Relaxed crystal structures

LiSmS2 (R-3m), relaxed in PBEsol:
{"group": "R-3m", "cell": {"a": 3.955, "c": 18.272}, "sites": [["Sm", "3a", 0, 0, 0], ["Li", "3b", 0, 0, 0.5], ["S", "6c", 0, 0, 0.2477]]}

SmYN2 (R-3m), relaxed in r2SCAN+rVV10:
{"group": "R-3m", "cell": {"a": 3.515, "c": 17.224}, "sites": [["Sm", "3a", 0, 0, 0], ["Y", "3b", 0, 0, 0.5], ["N", "6c", 0, 0, 0.2477]]}

SmI3 (R-3), relaxed in r2SCAN+rVV10:
{"group": "R-3", "cell": {"a": 7.643, "c": 20.96}, "sites": [["Sm", "6c", 0, 0, 0.3337], ["I", "18f", 0.3419, 0.001, 0.0851]]}

SmI2Br (C2/m), relaxed in r2SCAN+rVV10:
{"group": "C2/m", "cell": {"a": 7.644, "b": 12.845, "c": 7.364, "beta": 109.47}, "sites": [["Sm", "4g", 0, 0.1635, 0], ["Br", "4i", 0.214, 0, 0.2351], ["I", "8j", 0.2518, 0.3321, 0.2548]]}
